Relaxed structures from a DFT study of CHCCHCHC adsorbed on Ru(10-11)

They can include metastable forms and reference structures, such as a clean host or a free molecule. Learned potentials proposed many of the starting structures, and made any amorphous part.

A slab (C5H3Ru56), relaxed in rev-vdW-DF2 with the first 28 atoms held:
64
Lattice="9.7555 0 0 -4.8777 9.4871 0 0 0 22.5" pbc="T T F"
Ru 3.493 0 6
Ru 8.371 1.355 6
Ru 3.493 2.711 6
Ru -1.385 4.066 6
Ru 3.493 5.421 6
Ru -1.385 6.777 6
Ru 3.493 8.132 6
Ru 0.866 0 6.343
Ru 5.743 1.355 6.343
Ru 0.866 2.711 6.343
Ru 5.744 4.066 6.343
Ru 0.866 5.421 6.343
Ru 5.744 6.777 6.343
Ru 0.866 8.132 6.343
Ru 7.241 0 8.058
Ru 2.363 1.355 8.058
Ru 7.241 2.711 8.058
Ru 2.363 4.066 8.058
Ru -2.515 5.421 8.058
Ru 2.363 6.777 8.058
Ru -2.515 8.132 8.058
Ru 4.614 0 8.401
Ru -0.264 1.355 8.401
Ru 4.614 2.711 8.401
Ru -0.264 4.066 8.401
Ru 4.614 5.421 8.401
Ru -0.264 6.777 8.401
Ru 4.614 8.132 8.401
Ru 1.232 0.006 10.14
Ru 1.215 2.708 10.136
Ru 6.103 4.072 10.137
Ru 1.215 5.427 10.149
Ru 1.236 8.129 10.129
Ru 6.12 1.361 10.175
Ru 6.1 6.792 10.154
Ru 3.492 1.357 10.456
Ru -1.4 2.73 10.47
Ru 3.471 4.071 10.487
Ru -1.411 5.432 10.489
Ru 3.479 6.768 10.482
Ru -1.384 8.15 10.492
Ru 3.476 9.484 10.471
Ru 0.135 1.364 12.122
Ru 0.117 4.058 12.145
Ru 5.009 5.442 12.144
Ru 0.14 6.763 12.137
Ru 5.021 8.14 12.135
Ru 5.04 0.039 12.224
Ru 4.974 2.74 12.175
Ru 2.346 2.732 12.449
Ru 7.201 4.066 12.417
Ru 2.335 5.401 12.419
Ru -2.534 6.789 12.427
Ru 7.285 1.411 12.521
Ru 2.359 8.041 12.504
Ru -2.516 9.463 12.468
C 3.688 1.362 13.327
C 6.114 0.391 14.034
C 2.534 9.352 14.032
C 4.064 1.437 14.726
H 3.251 9.332 14.861
C 5.298 0.952 15.078
H 3.397 1.904 15.458
H 5.665 0.988 16.109

A slab (C5H3Ru56), relaxed in rev-vdW-DF2 with the first 28 atoms held:
64
Lattice="9.7555 0 0 -4.8777 9.4871 0 0 0 22.5" pbc="T T F"
Ru 3.493 0 6
Ru 8.371 1.355 6
Ru 3.493 2.711 6
Ru -1.385 4.066 6
Ru 3.493 5.421 6
Ru -1.385 6.777 6
Ru 3.493 8.132 6
Ru 0.866 0 6.343
Ru 5.743 1.355 6.343
Ru 0.866 2.711 6.343
Ru 5.744 4.066 6.343
Ru 0.866 5.421 6.343
Ru 5.744 6.777 6.343
Ru 0.866 8.132 6.343
Ru 7.241 0 8.058
Ru 2.363 1.355 8.058
Ru 7.241 2.711 8.058
Ru 2.363 4.066 8.058
Ru -2.515 5.421 8.058
Ru 2.363 6.777 8.058
Ru -2.515 8.132 8.058
Ru 4.614 0 8.401
Ru -0.264 1.355 8.401
Ru 4.614 2.711 8.401
Ru -0.264 4.066 8.401
Ru 4.614 5.421 8.401
Ru -0.264 6.777 8.401
Ru 4.614 8.132 8.401
Ru 6.11 1.36 10.137
Ru 1.241 2.715 10.146
Ru 6.093 6.784 10.133
Ru 1.212 8.147 10.143
Ru -3.619 9.474 10.118
Ru 6.079 4.068 10.15
Ru 1.21 5.437 10.153
Ru 8.353 0.007 10.458
Ru 3.498 1.348 10.452
Ru 8.348 2.723 10.479
Ru 3.453 4.078 10.489
Ru -1.41 5.41 10.491
Ru 3.465 6.792 10.51
Ru -1.399 8.124 10.485
Ru 5.013 0.023 12.133
Ru 4.979 2.699 12.145
Ru 4.998 5.42 12.148
Ru 0.148 1.33 12.158
Ru 0.117 4.068 12.183
Ru 0.11 6.804 12.153
Ru 5.013 8.168 12.22
Ru 7.176 4.107 12.424
Ru 2.351 5.475 12.427
Ru -2.557 6.79 12.418
Ru -2.471 9.483 12.423
Ru 2.374 2.738 12.514
Ru 2.364 8.095 12.467
Ru 7.256 1.404 12.557
C 3.737 9.44 13.338
C -0.096 2.499 13.785
C 1.008 3.348 13.977
C 8.111 0.715 14.469
C 8.468 2.094 14.521
H 1.237 3.897 14.9
H 7.433 0.289 15.214
H 8.034 2.737 15.296

A slab (C5H3Ru56), relaxed in rev-vdW-DF2 with the first 28 atoms held:
64
Lattice="9.7555 0 0 -4.8777 9.4871 0 0 0 22.5" pbc="T T F"
Ru 3.493 0 6
Ru 8.371 1.355 6
Ru 3.493 2.711 6
Ru -1.385 4.066 6
Ru 3.493 5.421 6
Ru -1.385 6.777 6
Ru 3.493 8.132 6
Ru 0.866 0 6.343
Ru 5.743 1.355 6.343
Ru 0.866 2.711 6.343
Ru 5.744 4.066 6.343
Ru 0.866 5.421 6.343
Ru 5.744 6.777 6.343
Ru 0.866 8.132 6.343
Ru 7.241 0 8.058
Ru 2.363 1.355 8.058
Ru 7.241 2.711 8.058
Ru 2.363 4.066 8.058
Ru -2.515 5.421 8.058
Ru 2.363 6.777 8.058
Ru -2.515 8.132 8.058
Ru 4.614 0 8.401
Ru -0.264 1.355 8.401
Ru 4.614 2.711 8.401
Ru -0.264 4.066 8.401
Ru 4.614 5.421 8.401
Ru -0.264 6.777 8.401
Ru 4.614 8.132 8.401
Ru 1.2 0.009 10.14
Ru 1.213 2.708 10.138
Ru 6.119 4.087 10.128
Ru 1.227 8.13 10.137
Ru 6.117 1.352 10.151
Ru 1.203 5.424 10.151
Ru 6.082 6.788 10.156
Ru 3.477 1.361 10.453
Ru 8.344 2.708 10.474
Ru 3.465 4.086 10.473
Ru -1.411 5.443 10.485
Ru 3.469 6.773 10.505
Ru -1.402 8.141 10.495
Ru 3.458 9.472 10.485
Ru 0.101 1.352 12.144
Ru 4.953 2.725 12.14
Ru 0.135 4.048 12.142
Ru 0.121 6.766 12.148
Ru 5.002 8.149 12.149
Ru 4.999 5.424 12.195
Ru 0.116 9.466 12.196
Ru 2.317 5.407 12.417
Ru -2.528 6.827 12.417
Ru 2.353 8.093 12.436
Ru 2.33 0.001 12.47
Ru 2.331 2.707 12.477
Ru 7.281 4.118 12.465
Ru 7.256 1.327 12.555
C 3.815 1.301 13.316
C 6.174 2.738 13.812
C 5.642 4.058 13.806
C 4.767 0.777 14.283
C 6.045 1.465 14.479
H 5.234 4.483 14.734
H -0.39 9.483 14.998
H 6.687 1.18 15.32

A slab (C5H3Ru56), relaxed in rev-vdW-DF2 with the first 28 atoms held:
64
Lattice="9.7555 0 0 -4.8777 9.4871 0 0 0 22.5" pbc="T T F"
Ru 3.493 0 6
Ru 8.371 1.355 6
Ru 3.493 2.711 6
Ru -1.385 4.066 6
Ru 3.493 5.421 6
Ru -1.385 6.777 6
Ru 3.493 8.132 6
Ru 0.866 0 6.343
Ru 5.743 1.355 6.343
Ru 0.866 2.711 6.343
Ru 5.744 4.066 6.343
Ru 0.866 5.421 6.343
Ru 5.744 6.777 6.343
Ru 0.866 8.132 6.343
Ru 7.241 0 8.058
Ru 2.363 1.355 8.058
Ru 7.241 2.711 8.058
Ru 2.363 4.066 8.058
Ru -2.515 5.421 8.058
Ru 2.363 6.777 8.058
Ru -2.515 8.132 8.058
Ru 4.614 0 8.401
Ru -0.264 1.355 8.401
Ru 4.614 2.711 8.401
Ru -0.264 4.066 8.401
Ru 4.614 5.421 8.401
Ru -0.264 6.777 8.401
Ru 4.614 8.132 8.401
Ru 1.219 0.01 10.136
Ru 1.228 2.719 10.131
Ru 6.117 4.071 10.129
Ru 1.232 5.417 10.141
Ru 6.096 1.357 10.158
Ru 6.108 6.782 10.153
Ru 1.235 8.155 10.154
Ru 3.498 4.047 10.438
Ru 8.355 0.011 10.498
Ru 3.473 1.365 10.493
Ru -1.396 2.724 10.506
Ru -1.384 5.417 10.49
Ru 3.461 6.78 10.458
Ru -1.384 8.134 10.478
Ru 0.134 1.364 12.148
Ru 4.991 2.717 12.138
Ru 4.983 0.025 12.153
Ru 5.008 5.452 12.202
Ru 0.106 6.765 12.154
Ru 5.026 8.129 12.174
Ru 0.103 4.104 12.255
Ru 2.333 0.01 12.423
Ru 7.208 1.383 12.431
Ru 2.335 2.715 12.416
Ru 7.175 4.073 12.425
Ru -2.521 6.794 12.422
Ru 2.408 5.393 12.47
Ru 2.383 8.207 12.559
C 3.781 6.719 13.347
C 0.059 5.431 13.889
C 1.24 6.177 13.938
C 3.247 7.43 14.483
H -0.694 5.379 14.689
C 1.844 7.28 14.664
H 3.843 8.096 15.113
H 1.296 7.851 15.42

A slab (C5H3Ru56), relaxed in rev-vdW-DF2 with the first 28 atoms held:
64
Lattice="9.7555 0 0 -4.8777 9.4871 0 0 0 22.5" pbc="T T F"
Ru 3.493 0 6
Ru 8.371 1.355 6
Ru 3.493 2.711 6
Ru -1.385 4.066 6
Ru 3.493 5.421 6
Ru -1.385 6.777 6
Ru 3.493 8.132 6
Ru 0.866 0 6.343
Ru 5.743 1.355 6.343
Ru 0.866 2.711 6.343
Ru 5.744 4.066 6.343
Ru 0.866 5.421 6.343
Ru 5.744 6.777 6.343
Ru 0.866 8.132 6.343
Ru 7.241 0 8.058
Ru 2.363 1.355 8.058
Ru 7.241 2.711 8.058
Ru 2.363 4.066 8.058
Ru -2.515 5.421 8.058
Ru 2.363 6.777 8.058
Ru -2.515 8.132 8.058
Ru 4.614 0 8.401
Ru -0.264 1.355 8.401
Ru 4.614 2.711 8.401
Ru -0.264 4.066 8.401
Ru 4.614 5.421 8.401
Ru -0.264 6.777 8.401
Ru 4.614 8.132 8.401
Ru 6.1 1.349 10.121
Ru 1.256 2.731 10.129
Ru 1.221 5.437 10.139
Ru 6.095 6.78 10.137
Ru 1.204 8.143 10.122
Ru 1.23 0.007 10.161
Ru 6.097 4.063 10.153
Ru 3.476 1.356 10.463
Ru 8.366 2.7 10.497
Ru 3.472 4.085 10.474
Ru -1.418 5.418 10.471
Ru 3.486 6.799 10.512
Ru -1.407 8.134 10.488
Ru 3.464 9.479 10.493
Ru 5.013 0.009 12.141
Ru 5.027 2.697 12.139
Ru 0.117 6.776 12.142
Ru 0.134 1.377 12.19
Ru 0.123 4.086 12.165
Ru 4.998 5.4 12.154
Ru 5.004 8.163 12.241
Ru 7.205 4.079 12.423
Ru 2.348 5.455 12.414
Ru -2.559 6.771 12.416
Ru -2.466 9.446 12.434
Ru 7.211 1.354 12.527
Ru 2.409 2.728 12.477
Ru 2.331 8.07 12.485
C 0.74 2.784 13.601
C 3.666 8.876 13.823
C 8.861 0.772 13.88
H 3.587 8.302 14.767
C 0.214 2.623 14.921
C -0.654 1.568 15.065
H 0.478 3.303 15.735
H 8.638 1.305 16.022
